Relaxed structures from a DFT study of interstitial H near the interface of HfO2 on Si(001)

They can include metastable forms and reference structures, such as a clean host or a free molecule. Learned potentials proposed many of the starting structures, and made any amorphous part.

A periodic cell (H5Hf39O90Si104, charge +1), relaxed in r2SCAN:
238
Lattice="10.8885 0 0 0 10.8885 0 -0.3885 -0.5417 31.6355" pbc="T T T"
O 1.375 9.37 0.162
O 1.217 4.173 0.278
Si 7.684 8.403 0.37
Si 0.189 10.483 0.385
Si 5.423 10.747 0.437
Si 2.426 3.091 0.526
Si -0.007 5.2 0.639
Si 7.486 3.187 0.735
Si 5.862 4.977 0.711
Si 2.436 8.233 0.67
Si 1.255 1.337 1.647
Si 9.366 9.486 1.696
Si 6.584 1.356 1.865
Si 9.332 4.034 1.933
Si 4.006 4.109 1.918
Si 1.17 6.761 1.943
Si 6.747 6.801 1.869
Si 3.973 9.519 1.856
Si 8.059 -0.01 3.115
Si 2.598 0.061 3.127
Si 10.754 2.604 3.141
Si 5.342 8.143 3.19
Si 10.666 8.152 3.191
Si 5.252 2.678 3.285
Si 2.601 5.447 3.25
Si 8.08 5.482 3.294
Si 1.226 4.009 4.524
Si 6.705 9.524 4.523
Si 1.169 9.597 4.454
Si 3.905 1.333 4.62
Si 9.389 1.306 4.552
Si 6.655 4.077 4.581
Si 3.99 6.785 4.563
Si 9.405 6.822 4.654
Si 2.775 8.409 5.69
Si 5.344 -0.009 5.904
Si 10.728 -0.033 5.941
Si 8.02 2.683 5.906
Si 10.726 5.345 5.901
Si 2.547 2.692 5.956
Si 5.296 5.42 5.97
Si 8.005 8.17 5.951
H 1.842 7.556 6.664
Si 1.184 1.337 7.3
Si 6.671 1.34 7.305
Si 3.92 4.047 7.315
Si 9.361 4.028 7.294
Si 6.657 6.798 7.301
Si 9.368 9.499 7.319
Si 3.991 9.563 7.307
Si 0.991 6.533 7.542
Si 2.556 -0.02 8.634
Si 8.015 5.42 8.633
Si 8.006 -0.034 8.688
Si 5.287 2.68 8.672
Si 10.721 2.687 8.666
Si 5.276 8.125 8.658
Si 10.661 8.134 8.743
Si 2.594 5.354 8.762
Si 3.895 1.316 10.027
Si 9.371 1.341 10.034
Si 6.662 4.075 9.995
Si 1.232 9.492 10.01
Si 6.61 9.487 10.04
Si 1.173 4.005 10.089
Si 9.322 6.733 10.083
Si 3.945 6.783 10.064
Si -0.124 -0.019 11.355
Si 5.232 -0.043 11.397
Si 2.551 2.65 11.435
Si 8.023 2.742 11.362
Si 5.311 5.39 11.398
Si 10.721 5.397 11.44
Si 2.568 8.144 11.395
Si 7.928 8.083 11.404
Si 6.585 1.422 12.642
Si 9.359 9.486 12.606
Si 3.941 4.027 12.747
Si 1.244 6.762 12.75
Si 1.194 1.303 12.824
Si 9.363 4.045 12.821
Si 6.614 6.717 12.842
Si 3.889 9.48 12.811
Si 7.99 0.039 13.824
Si 10.69 8.139 13.979
Si 2.649 5.406 14.116
Si 2.546 -0.045 14.219
Si -0.127 2.712 14.19
Si 5.277 2.688 14.152
Si 7.995 5.357 14.23
Si 5.214 8.077 14.17
Si 6.684 9.588 15.166
Si 9.237 1.311 15.321
Si 9.466 6.757 15.429
Si 1.311 4.082 15.529
Si 1.122 9.406 15.452
Si 3.966 1.298 15.579
Si 6.596 4.012 15.631
Si 3.918 6.717 15.663
Si 8.108 8.332 16.45
Si 10.325 10.59 16.571
Si 0.334 5.853 16.731
Si 1.978 7.606 16.683
Si 5.552 -0.023 16.763
Si 7.683 2.283 16.814
Si 2.908 2.953 16.904
Si 5.139 5.195 17.121
O 9.178 9.473 17.205
O 6.636 1.097 17.343
O 6.965 7.639 17.329
O 4.025 4.01 17.577
O 10.579 0.423 18.026
H 8.388 2.827 18
O 4.992 9.88 17.962
H 2.154 8.035 18.087
O -0.021 5.399 18.235
O 2.342 2.309 18.291
O 5.727 5.75 18.543
Hf 5.964 7.994 19.044
Hf 9.218 10.226 19.314
O 7.708 8.977 19.401
Hf 0.984 1.391 19.471
O 1.659 10.285 19.539
O 3.897 7.88 19.574
Hf 3.662 9.991 19.706
O 10.563 2.832 19.789
O 8.564 6.144 19.839
O 8.076 0.896 19.88
O 4.321 1.052 19.93
O 5.966 3.008 20.021
Hf 10.099 4.852 19.979
Hf 3.936 3.16 20.209
O 10.107 8.735 20.298
Hf 6.819 4.949 20.445
O 2.472 4.546 20.483
O 5.479 9.714 20.616
O 8.493 3.771 20.662
O 10.476 0.37 20.788
Hf 6.238 0.884 20.77
O 6.508 7.125 20.754
O 2.08 1.96 21.073
O 4.806 5.051 21.054
Hf 3.324 6.606 21.133
Hf 8.379 7.844 21.169
Hf 9.198 2.003 21.386
O 0.342 5.274 21.544
Hf 0.848 9.571 21.476
O 1.511 7.639 21.575
O 2.938 10.065 21.635
O 7.616 9.898 21.878
O 7.293 1.94 22.177
O 4.049 2.868 22.242
Hf 1.652 3.804 22.284
O 4.405 7.663 22.324
O 9.13 6.341 22.408
O 6.892 4.938 22.494
O 5.238 0.457 22.641
O -0.232 2.822 22.56
Hf 3.195 0.863 22.743
Hf 5.691 9.102 22.744
O 10.17 8.73 22.84
O 3.028 5.428 22.929
Hf 0.151 6.762 22.996
Hf 5.011 4.522 23.222
O 7.412 7.964 23.244
O 1.059 -0.261 23.271
O 9.211 0.773 23.391
O 2.032 2.251 23.682
Hf 8.614 9.757 23.709
Hf 7.826 6.01 24.01
Hf 0.201 1.474 24.089
Hf 6.779 1.49 24.088
O 0.857 5.038 24.055
O 1.628 7.727 24.342
O 5.995 3.255 24.413
O 6.669 10.357 24.437
O 3.295 -0.257 24.491
O 5.716 5.996 24.507
O 4.963 8.587 24.746
O 9.926 6.658 24.833
Hf 2.613 5.989 24.939
O 3.658 4.236 25.083
O 8.542 4.421 25.2
Hf 1.654 9.578 25.253
O 0.242 2.857 25.539
O 5.121 1.339 25.575
O 8.871 9.619 25.698
O 0.725 0.398 25.799
O 7.998 1.519 25.755
Hf 10.507 4.801 25.758
O 7.642 7.039 25.843
Hf 4.794 10.276 25.878
Hf 5.664 7.254 26.092
Hf 4.379 2.994 26.4
O 1.402 5.646 26.536
O 3.65 6.826 26.488
Hf 9.401 7.771 26.563
O 0.351 8.701 26.738
Hf 7.787 3.3 26.83
O 3.063 9.474 26.776
O 5.927 4.205 26.888
O 6.234 9.206 27.041
Hf 8.011 -0.117 27.292
O 2.501 2.7 27.337
Hf 0.476 1.829 27.358
O 9.763 3.382 27.353
O 9.889 5.992 27.504
O 4.49 0.337 27.925
O 9.821 0.495 27.864
O 7.095 1.719 28
Hf 2.299 6.659 28.099
O 6.101 6.748 28.115
O 8.888 8.897 28.21
O 1.434 0.219 28.551
O 7.817 4.34 28.734
O 3.658 5.307 28.691
Hf -0.07 9.718 28.672
O 4.725 2.967 28.755
Hf 3.124 9.923 28.768
Hf 5.846 4.901 28.867
Hf 10.07 4.624 29.011
O 1.655 8.456 28.995
O 0.522 2.976 29.093
Hf 2.498 3.629 29.144
O 6.951 -0.418 29.173
O 1.18 5.368 29.181
Hf 6.406 8.501 29.157
Hf 5.631 1.178 29.258
O 4.435 8.524 29.303
O 7.528 7.382 30.484
O 10.214 10.224 30.514
O 4.501 0.048 30.695
O 2.791 2.443 30.732
O 5.376 4.867 30.797
H 7.329 2.298 30.902
O 9.762 5.114 30.918
H 2.695 7.005 31.155
O 6.154 9.057 31.613

A periodic cell (H5Hf39O90Si104, charge +1), relaxed in r2SCAN:
238
Lattice="10.8885 0 0 0 10.8885 0 -0.3885 -0.5417 31.6355" pbc="T T T"
O 1.342 9.368 0.159
O 1.196 4.171 0.279
Si 7.648 8.404 0.376
Si 0.164 10.49 0.384
Si 5.384 10.743 0.429
Si 2.408 3.092 0.527
Si 10.867 5.209 0.637
Si 7.461 3.191 0.732
Si 5.839 4.982 0.711
Si 2.408 8.237 0.672
Si 1.236 1.335 1.652
Si 9.335 9.493 1.687
Si 6.552 1.358 1.853
Si 9.31 4.045 1.921
Si 3.985 4.113 1.915
Si 1.149 6.765 1.95
Si 6.697 6.811 1.88
Si 3.941 9.523 1.863
Si 8.026 -0.006 3.108
Si 2.563 0.052 3.141
Si 10.731 2.613 3.13
Si 2.594 5.457 3.248
Si 5.288 8.141 3.215
Si 10.639 8.169 3.184
Si 5.227 2.677 3.282
Si 8.044 5.486 3.28
Si 9.36 1.323 4.535
Si 1.212 4.02 4.505
Si 6.671 9.528 4.518
Si 1.152 9.579 4.473
Si 3.883 1.328 4.619
Si 6.63 4.083 4.573
Si 3.916 6.814 4.604
Si 9.373 6.83 4.63
Si 2.547 8.252 5.846
Si 5.299 -0.033 5.913
Si 10.702 -0.014 5.916
Si 2.525 2.697 5.947
Si 8.007 2.7 5.901
Si 10.722 5.364 5.877
Si 7.988 8.185 5.941
Si 5.279 5.444 5.953
Si 0.989 6.999 7.071
Si 1.173 1.334 7.289
Si 6.654 1.332 7.286
Si 3.957 4.015 7.291
Si 9.364 4.052 7.279
Si 6.649 6.806 7.292
Si 3.92 9.517 7.282
Si 9.332 9.545 7.305
H 2.043 6.296 8.036
Si 2.562 -0.01 8.624
Si 10.717 2.694 8.644
Si 8.018 5.434 8.619
Si 5.272 8.141 8.643
Si 7.988 -0.008 8.686
Si 5.308 2.67 8.675
Si 10.665 8.188 8.685
Si 2.785 5.208 8.924
Si 3.902 1.318 10.021
Si 9.377 1.35 10.028
Si 6.683 4.079 9.989
Si 9.357 6.751 10.032
Si 1.239 9.507 9.992
Si 6.611 9.494 10.033
Si 1.154 3.999 10.094
Si 4.02 6.799 10.118
Si -0.114 -0.013 11.349
Si 5.238 -0.037 11.396
Si 2.566 2.655 11.433
Si 8.036 2.748 11.361
Si 5.361 5.382 11.432
Si 10.727 5.423 11.431
Si 2.569 8.15 11.387
Si 7.957 8.09 11.374
Si 6.592 1.43 12.639
Si 9.367 9.496 12.599
Si 1.253 6.772 12.749
Si 1.202 1.31 12.821
Si 3.953 4.032 12.753
Si 9.374 4.059 12.813
Si 6.659 6.733 12.846
Si 3.895 9.485 12.806
Si 7.998 0.047 13.819
Si 10.696 8.15 13.976
Si 2.658 5.416 14.114
Si 2.556 -0.038 14.216
Si -0.116 2.725 14.184
Si 5.287 2.692 14.154
Si 8.018 5.366 14.238
Si 5.231 8.084 14.16
Si 6.694 9.596 15.163
Si 9.247 1.321 15.314
Si 9.484 6.768 15.436
Si 1.129 9.416 15.449
Si 1.321 4.091 15.527
Si 3.974 1.302 15.579
Si 6.607 4.021 15.629
Si 3.934 6.726 15.655
Si 8.117 8.341 16.45
Si 10.332 10.601 16.57
Si 0.353 5.865 16.735
Si 1.995 7.618 16.678
Si 5.561 -0.017 16.763
Si 7.694 2.29 16.809
Si 2.916 2.96 16.901
Si 5.149 5.203 17.118
O 9.185 9.485 17.202
O 6.647 1.104 17.338
O 6.971 7.648 17.326
O 4.033 4.019 17.568
O 10.586 0.433 18.024
H 8.399 2.833 17.995
O 5.001 9.888 17.961
H 2.175 8.052 18.079
O -0.004 5.411 18.239
O 2.346 2.318 18.286
O 5.733 5.759 18.54
Hf 5.971 8.002 19.045
Hf 9.226 10.236 19.314
O 7.715 8.985 19.399
Hf 0.992 1.401 19.472
O 1.666 10.294 19.537
O 3.904 7.888 19.574
Hf 3.669 10 19.707
O 10.57 2.842 19.786
O 8.572 6.152 19.837
O 8.083 0.905 19.879
O 4.33 1.06 19.927
O 5.975 3.017 20.021
Hf 10.108 4.861 19.98
Hf 3.945 3.168 20.217
O 10.114 8.744 20.298
Hf 6.828 4.956 20.448
O 2.48 4.554 20.484
O 5.486 9.721 20.615
O 8.502 3.78 20.665
O 10.483 0.379 20.787
Hf 6.246 0.89 20.771
O 6.516 7.132 20.752
O 2.088 1.969 21.073
O 4.814 5.059 21.055
Hf 3.331 6.615 21.135
Hf 8.386 7.853 21.17
Hf 9.204 2.011 21.387
O 0.349 5.283 21.545
Hf 0.854 9.58 21.477
O 1.519 7.649 21.576
O 2.946 10.073 21.634
O 7.623 9.907 21.877
O 7.299 1.946 22.178
O 4.057 2.875 22.245
Hf 1.659 3.814 22.287
O 4.414 7.671 22.325
O 9.137 6.351 22.407
O 6.9 4.947 22.495
O 5.242 0.463 22.641
O -0.225 2.831 22.559
Hf 3.199 0.87 22.746
Hf 5.697 9.111 22.747
O 10.178 8.741 22.842
O 3.035 5.436 22.931
Hf 0.158 6.772 22.998
Hf 5.019 4.532 23.225
O 7.419 7.974 23.242
O 1.068 -0.247 23.267
O 9.219 0.781 23.391
O 2.039 2.262 23.683
Hf 8.62 9.767 23.711
Hf 7.835 6.019 24.012
Hf 0.207 1.484 24.089
Hf 6.782 1.498 24.089
O 0.862 5.048 24.057
O 1.634 7.736 24.343
O 6.003 3.263 24.413
O 6.675 10.363 24.435
O 3.299 -0.249 24.491
O 5.723 6.005 24.508
O 4.967 8.597 24.746
O 9.932 6.667 24.833
Hf 2.618 5.998 24.944
O 3.665 4.245 25.086
O 8.547 4.431 25.203
Hf 1.657 9.585 25.259
O 0.248 2.867 25.539
O 5.122 1.347 25.573
O 8.874 9.627 25.699
O 0.727 0.407 25.798
O 7.999 1.524 25.756
Hf 10.513 4.81 25.761
O 7.648 7.051 25.841
Hf 4.793 10.284 25.882
Hf 5.67 7.263 26.092
Hf 4.38 3 26.404
O 1.408 5.659 26.54
O 3.656 6.838 26.488
Hf 9.406 7.78 26.565
O 0.353 8.711 26.738
Hf 7.79 3.305 26.831
O 3.062 9.487 26.78
O 5.93 4.207 26.891
O 6.235 9.212 27.043
Hf 8.013 -0.115 27.296
O 2.504 2.707 27.338
Hf 0.478 1.837 27.359
O 9.767 3.389 27.352
O 9.892 6 27.504
O 4.493 0.343 27.926
O 9.822 0.503 27.863
O 7.093 1.72 28.002
Hf 2.312 6.673 28.106
O 6.111 6.75 28.111
O 8.892 8.905 28.212
O 1.434 0.229 28.552
O 7.821 4.342 28.735
O 3.665 5.311 28.686
Hf -0.069 9.728 28.678
O 4.727 2.97 28.761
Hf 3.125 9.937 28.782
Hf 5.851 4.905 28.87
Hf 10.076 4.633 29.011
O 1.652 8.469 29
O 0.525 2.987 29.092
Hf 2.501 3.637 29.146
O 6.946 -0.419 29.18
O 1.188 5.378 29.181
Hf 6.391 8.501 29.159
Hf 5.633 1.182 29.261
O 4.417 8.503 29.279
O 7.499 7.378 30.492
O 10.203 10.243 30.511
O 4.462 0.026 30.672
O 2.78 2.45 30.736
O 5.367 4.873 30.796
H 7.295 2.305 30.896
O 9.759 5.131 30.913
H 2.673 7.012 31.159
O 6.117 9.056 31.605

A periodic cell (H5Hf39O90Si104, net moment 1 μB), relaxed in r2SCAN:
238
Lattice="10.8885 0 0 0 10.8885 0 -0.3885 -0.5417 31.6355" pbc="T T T"
O 1.31 9.316 0.145
O 1.178 4.122 0.264
Si 7.628 8.361 0.368
Si 0.148 10.454 0.387
Si 5.351 10.692 0.412
Si 2.395 3.05 0.524
Si 10.857 5.165 0.641
Si 7.427 3.156 0.714
Si 5.809 4.951 0.704
Si 2.376 8.185 0.661
Si 1.224 1.287 1.657
Si 9.314 9.456 1.681
Si 6.526 1.315 1.829
Si 3.917 9.465 1.846
Si 9.286 3.999 1.903
Si 3.961 4.079 1.914
Si 6.673 6.773 1.87
Si 1.128 6.721 1.957
Si 2.539 -0.026 3.139
Si 8.002 -0.042 3.099
Si 10.71 2.575 3.122
Si 5.27 8.103 3.21
Si 10.614 8.127 3.184
Si 5.204 2.632 3.268
Si 2.574 5.417 3.258
Si 8.023 5.445 3.262
Si 9.345 1.281 4.53
Si 1.174 3.987 4.507
Si 1.147 9.497 4.502
Si 6.654 9.493 4.517
Si 3.862 1.264 4.588
Si 6.613 4.041 4.557
Si 3.901 6.783 4.605
Si 9.346 6.78 4.618
Si 5.281 -0.064 5.91
Si 10.692 -0.063 5.91
Si 2.507 2.633 5.902
Si 7.991 2.67 5.893
Si 5.258 5.4 5.938
Si 10.711 5.37 5.881
Si 2.515 8.148 5.905
Si 7.976 8.147 5.935
Si 3.899 3.973 7.238
Si 1.136 6.764 7.236
Si 1.153 1.303 7.28
Si 6.633 1.315 7.282
Si 9.351 4.031 7.259
Si 6.625 6.773 7.285
Si 3.898 9.484 7.269
Si 9.347 9.485 7.308
Si 2.351 5.202 8.46
Si 2.549 -0.033 8.619
Si 10.687 2.667 8.637
Si 8.013 5.417 8.612
Si 5.311 8.183 8.628
Si 8.002 -0.023 8.666
Si 5.269 2.674 8.655
Si 10.708 8.114 8.66
H 3.278 6.099 9.372
Si 3.887 1.313 10.01
Si 9.358 1.339 10.022
Si 1.131 3.988 10.044
Si 6.655 4.075 9.971
Si 9.354 6.748 10.024
Si 1.211 9.492 9.986
Si 6.631 9.511 10.028
Si 4.243 7.079 10.358
Si -0.121 -0.008 11.342
Si 8.021 2.752 11.347
Si 5.233 -0.032 11.386
Si 2.555 2.675 11.395
Si 5.375 5.383 11.448
Si 10.726 5.414 11.405
Si 7.958 8.088 11.366
Si 2.553 8.213 11.437
Si 6.585 1.434 12.633
Si 9.368 9.493 12.594
Si 3.941 4.035 12.738
Si 1.25 6.766 12.738
Si 1.204 1.331 12.804
Si 9.374 4.064 12.803
Si 3.893 9.524 12.834
Si 6.671 6.734 12.851
Si 7.997 0.049 13.81
Si 10.703 8.15 13.971
Si 5.281 2.703 14.147
Si 2.661 5.422 14.112
Si 5.233 8.091 14.149
Si 2.553 0.007 14.231
Si -0.116 2.734 14.175
Si 8.036 5.373 14.245
Si 6.694 9.601 15.159
Si 9.25 1.325 15.304
Si 9.497 6.774 15.443
Si 1.133 9.428 15.44
Si 1.323 4.101 15.53
Si 3.977 1.327 15.596
Si 6.61 4.025 15.623
Si 3.944 6.737 15.652
Si 8.123 8.349 16.442
Si 10.336 -0.281 16.562
Si 0.366 5.881 16.741
Si 2.006 7.634 16.671
Si 5.567 -0.01 16.761
Si 7.697 2.293 16.799
Si 2.925 2.981 16.912
Si 5.159 5.213 17.117
O 9.185 9.497 17.206
O 6.658 1.103 17.344
O 6.985 7.657 17.332
O 4.037 4.042 17.594
O 10.593 0.439 18.023
H 8.403 2.839 17.984
O 5.012 9.893 17.969
H 2.189 8.076 18.071
O 0.012 5.428 18.25
O 2.364 2.342 18.31
O 5.75 5.767 18.543
Hf 5.98 8.006 19.039
Hf 9.23 10.24 19.309
O 7.72 8.99 19.407
Hf 0.995 1.405 19.466
O 1.674 10.301 19.54
O 3.913 7.892 19.579
Hf 3.677 10.002 19.705
O 10.574 2.846 19.787
O 8.579 6.157 19.843
O 8.086 0.907 19.884
O 4.329 1.065 19.931
O 5.973 3.019 20.027
Hf 10.116 4.867 19.978
Hf 3.938 3.174 20.198
O 10.118 8.751 20.3
Hf 6.831 4.963 20.443
O 2.48 4.562 20.487
O 5.491 9.732 20.622
O 8.503 3.783 20.659
O 10.487 0.385 20.785
Hf 6.246 0.904 20.771
O 6.522 7.138 20.753
O 4.815 5.066 21.049
O 2.085 1.971 21.075
Hf 3.337 6.621 21.136
Hf 8.389 7.858 21.173
Hf 9.209 2.016 21.384
O 0.352 5.284 21.55
Hf 0.86 9.585 21.476
O 1.522 7.652 21.577
O 2.952 10.074 21.634
O 7.63 9.904 21.884
O 7.308 1.949 22.182
O 4.047 2.887 22.236
Hf 1.667 3.815 22.288
O 4.42 7.674 22.328
O 9.141 6.354 22.413
O 6.901 4.949 22.493
O 5.246 0.477 22.643
O -0.222 2.833 22.56
Hf 3.202 0.875 22.742
Hf 5.703 9.116 22.749
O 10.184 8.742 22.847
O 3.038 5.442 22.933
Hf 0.164 6.773 23.001
Hf 5.019 4.534 23.22
O 7.421 7.971 23.247
O 1.073 -0.241 23.262
O 9.223 0.781 23.397
O 2.044 2.264 23.686
Hf 8.624 9.766 23.716
Hf 7.839 6.016 24.014
Hf 0.212 1.486 24.088
Hf 6.786 1.495 24.093
O 0.868 5.048 24.062
O 1.64 7.737 24.343
O 5.989 3.254 24.402
O 6.678 10.361 24.429
O 3.304 -0.245 24.491
O 5.73 6 24.51
O 4.97 8.598 24.75
O 9.937 6.663 24.837
Hf 2.622 6 24.95
O 3.668 4.248 25.09
O 8.55 4.426 25.211
Hf 1.661 9.585 25.264
O 0.254 2.867 25.541
O 5.132 1.342 25.59
O 8.867 9.623 25.705
O 0.728 0.406 25.795
O 7.998 1.519 25.764
Hf 10.52 4.811 25.767
O 7.655 7.049 25.84
Hf 4.787 10.28 25.892
Hf 5.678 7.263 26.092
Hf 4.385 2.999 26.405
O 1.415 5.668 26.548
O 3.665 6.841 26.488
Hf 9.412 7.777 26.57
O 0.352 8.714 26.729
Hf 7.803 3.292 26.844
O 3.057 9.494 26.783
O 5.943 4.191 26.893
O 6.233 9.203 27.047
Hf 8.014 -0.131 27.31
O 2.511 2.698 27.339
Hf 0.483 1.831 27.36
O 9.778 3.387 27.357
O 9.897 5.997 27.509
O 4.5 0.326 27.936
O 9.823 0.501 27.864
O 7.1 1.703 28.016
Hf 2.342 6.675 28.119
O 6.122 6.735 28.105
O 8.899 8.902 28.214
O 1.438 0.225 28.55
O 7.829 4.327 28.74
O 3.681 5.29 28.669
Hf -0.065 9.724 28.684
O 4.736 2.952 28.759
Hf 3.128 9.936 28.805
Hf 5.862 4.892 28.874
Hf 10.097 4.63 29.017
O 1.645 8.469 28.999
O 0.536 2.981 29.09
O 6.939 -0.443 29.19
Hf 2.513 3.624 29.151
O 1.206 5.373 29.183
O 4.379 8.439 29.233
Hf 6.364 8.48 29.172
Hf 5.641 1.169 29.275
O 7.482 7.34 30.477
O 10.202 10.232 30.509
O 4.422 -0.041 30.638
O 2.778 2.42 30.731
O 5.342 4.85 30.787
H 7.249 2.273 30.87
O 9.766 5.113 30.912
H 2.629 6.961 31.138
O 6.084 9.005 31.563

A periodic cell (H5Hf39O90Si104, net moment 1 μB), relaxed in r2SCAN:
238
Lattice="10.8885 0 0 0 10.8885 0 -0.3885 -0.5417 31.6355" pbc="T T T"
O 1.317 9.361 0.153
O 1.178 4.155 0.262
Si 7.621 8.39 0.37
Si 0.148 10.492 0.39
Si 5.344 10.717 0.416
Si 2.397 3.087 0.53
Si 10.858 5.197 0.642
Si 7.437 3.191 0.723
Si 5.823 4.99 0.707
Si 2.378 8.228 0.678
Si 1.225 1.327 1.664
Si 9.301 9.491 1.669
Si 6.521 1.349 1.827
Si 9.294 4.035 1.919
Si 3.963 4.14 1.904
Si 6.691 6.803 1.892
Si 3.915 9.51 1.869
Si 1.124 6.758 1.959
Si 8 -0.009 3.096
Si 10.718 2.612 3.138
Si 2.537 0.027 3.158
Si 5.272 8.133 3.217
Si 10.588 8.16 3.165
Si 5.205 2.692 3.25
Si 2.577 5.46 3.264
Si 8.043 5.479 3.293
Si 9.341 1.31 4.532
Si 1.186 4.028 4.523
Si 1.109 9.535 4.47
Si 6.661 9.516 4.516
Si 3.862 1.353 4.588
Si 6.618 4.071 4.567
Si 3.909 6.819 4.619
Si 9.377 6.812 4.651
Si 2.444 8.17 5.848
Si 5.306 0.023 5.854
Si 10.688 -0.03 5.912
Si 2.517 2.705 5.945
Si 7.999 2.695 5.901
Si 10.757 5.407 5.925
Si 7.985 8.177 5.943
Si 5.258 5.42 5.951
Si 3.665 9.757 7.024
Si 6.644 1.334 7.291
Si 1.133 1.359 7.278
Si 9.381 4.041 7.265
Si 3.902 4.051 7.311
Si 6.696 6.734 7.277
Si 1.205 6.778 7.308
Si 9.356 9.504 7.313
H 4.511 8.743 7.964
Si 2.494 0.036 8.626
Si 10.705 2.709 8.647
Si 8.047 5.396 8.62
Si 7.998 -0.028 8.669
Si 5.281 2.686 8.658
Si 2.564 5.415 8.682
Si 10.713 8.125 8.662
Si 5.514 7.874 8.891
Si 3.899 1.316 10.007
Si 9.373 1.341 10.017
Si 1.19 4.038 10.037
Si 6.672 4.068 9.982
Si 9.368 6.744 10.03
Si 1.225 9.487 9.984
Si 3.937 6.694 10.113
Si 6.668 9.499 10.081
Si -0.115 -0.022 11.338
Si 5.228 -0.047 11.384
Si 2.555 2.665 11.398
Si 8.028 2.733 11.35
Si 5.324 5.344 11.426
Si 10.737 5.4 11.409
Si 2.578 8.143 11.369
Si 7.984 8.073 11.398
Si 6.594 1.408 12.633
Si 9.394 9.478 12.612
Si 1.262 6.755 12.731
Si 1.208 1.308 12.796
Si 3.952 3.988 12.76
Si 9.378 4.046 12.797
Si 6.641 6.71 12.825
Si 3.896 9.47 12.799
Si 8.004 0.026 13.812
Si -0.165 8.133 13.979
Si 2.663 5.396 14.103
Si 2.557 -0.045 14.201
Si -0.113 2.711 14.171
Si 5.289 2.659 14.159
Si 8.014 5.352 14.219
Si 5.234 8.067 14.152
Si 6.698 9.578 15.158
Si 9.253 1.304 15.305
Si 9.487 6.752 15.42
Si 1.323 4.078 15.522
Si 1.145 9.405 15.453
Si 3.975 1.279 15.585
Si 6.612 4.003 15.62
Si 3.936 6.707 15.648
Si 8.128 8.326 16.44
Si 10.34 10.588 16.564
Si 0.353 5.851 16.727
Si 2.002 7.6 16.678
Si 5.569 -0.034 16.76
Si 7.7 2.274 16.799
Si 2.922 2.949 16.898
Si 5.156 5.188 17.111
O 9.192 9.472 17.205
O 6.655 1.086 17.339
O 6.992 7.633 17.332
O 4.042 4.004 17.579
O 10.591 0.422 18.024
H 8.403 2.815 17.987
O 5.019 9.87 17.971
H 2.184 8.018 18.085
O -0.005 5.404 18.237
O 2.354 2.317 18.295
O 5.741 5.747 18.538
Hf 5.978 7.993 19.032
Hf 9.228 10.228 19.31
O 7.716 8.981 19.404
Hf 0.994 1.393 19.465
O 1.674 10.289 19.541
O 3.912 7.884 19.579
Hf 3.679 9.994 19.707
O 10.574 2.835 19.787
O 8.578 6.147 19.844
O 8.086 0.898 19.883
O 4.331 1.057 19.925
O 5.974 3.01 20.029
Hf 10.114 4.856 19.976
Hf 3.94 3.166 20.201
O 10.115 8.741 20.304
Hf 6.83 4.953 20.444
O 2.481 4.555 20.482
O 5.489 9.725 20.626
O 8.504 3.773 20.659
O 6.518 7.126 20.747
O 10.486 0.374 20.785
Hf 6.247 0.895 20.772
O 2.087 1.965 21.071
O 4.815 5.058 21.051
Hf 3.339 6.615 21.137
Hf 8.383 7.849 21.171
Hf 9.21 2.007 21.384
O 0.351 5.28 21.546
Hf 0.86 9.58 21.478
O 1.523 7.647 21.577
O 2.953 10.069 21.636
O 7.629 9.902 21.882
O 7.308 1.942 22.182
O 4.049 2.881 22.237
Hf 1.666 3.812 22.285
O 4.422 7.668 22.329
O 9.142 6.352 22.414
O 6.903 4.945 22.493
O 5.244 0.472 22.643
O -0.221 2.829 22.558
Hf 3.2 0.871 22.744
Hf 5.701 9.115 22.75
O 3.037 5.436 22.932
O 10.189 8.742 22.852
Hf 0.165 6.77 23
Hf 5.019 4.532 23.22
O 7.42 7.968 23.242
O 1.076 -0.24 23.262
O 9.225 0.777 23.396
O 2.043 2.264 23.684
Hf 8.625 9.763 23.714
Hf 7.84 6.014 24.015
Hf 0.212 1.486 24.09
Hf 6.787 1.493 24.093
O 0.868 5.048 24.062
O 1.642 7.737 24.343
O 5.991 3.254 24.402
O 6.679 10.36 24.429
O 3.304 -0.245 24.492
O 5.731 5.999 24.51
O 9.939 6.665 24.838
O 4.97 8.599 24.75
Hf 2.623 6 24.95
O 3.669 4.247 25.09
O 8.552 4.427 25.212
Hf 1.66 9.585 25.264
O 0.255 2.87 25.541
O 5.133 1.342 25.589
O 8.868 9.626 25.704
O 0.73 0.409 25.796
O 8 1.521 25.763
Hf 10.522 4.814 25.768
O 7.657 7.053 25.838
Hf 4.785 10.281 25.893
Hf 5.68 7.264 26.091
Hf 4.388 3.001 26.405
O 1.418 5.671 26.549
O 3.667 6.843 26.486
Hf 9.414 7.781 26.57
O 0.354 8.717 26.729
Hf 7.805 3.296 26.844
O 3.056 9.497 26.785
O 5.945 4.194 26.892
O 6.233 9.207 27.048
Hf 8.015 -0.128 27.309
O 2.516 2.703 27.341
Hf 0.485 1.837 27.36
O 9.781 3.393 27.357
O 9.898 6.002 27.51
O 4.499 0.334 27.936
O 9.823 0.508 27.862
O 7.099 1.707 28.015
Hf 2.346 6.685 28.12
O 6.125 6.741 28.104
O 8.903 8.909 28.213
O 1.437 0.233 28.55
O 7.832 4.332 28.739
O 3.683 5.299 28.674
Hf -0.067 9.732 28.688
O 4.74 2.961 28.769
Hf 3.124 9.945 28.808
Hf 5.866 4.9 28.875
Hf 10.098 4.638 29.019
O 1.641 8.477 29.002
O 0.538 2.989 29.09
O 6.936 -0.438 29.191
Hf 2.513 3.634 29.152
O 1.208 5.383 29.183
O 4.37 8.439 29.228
Hf 6.354 8.487 29.171
Hf 5.64 1.174 29.275
O 7.477 7.363 30.482
O 10.202 10.259 30.509
O 4.412 -0.03 30.634
O 2.778 2.441 30.737
O 5.367 4.893 30.79
H 7.266 2.313 30.879
O 9.763 5.134 30.91
H 2.644 7.007 31.16
O 6.066 9.022 31.567
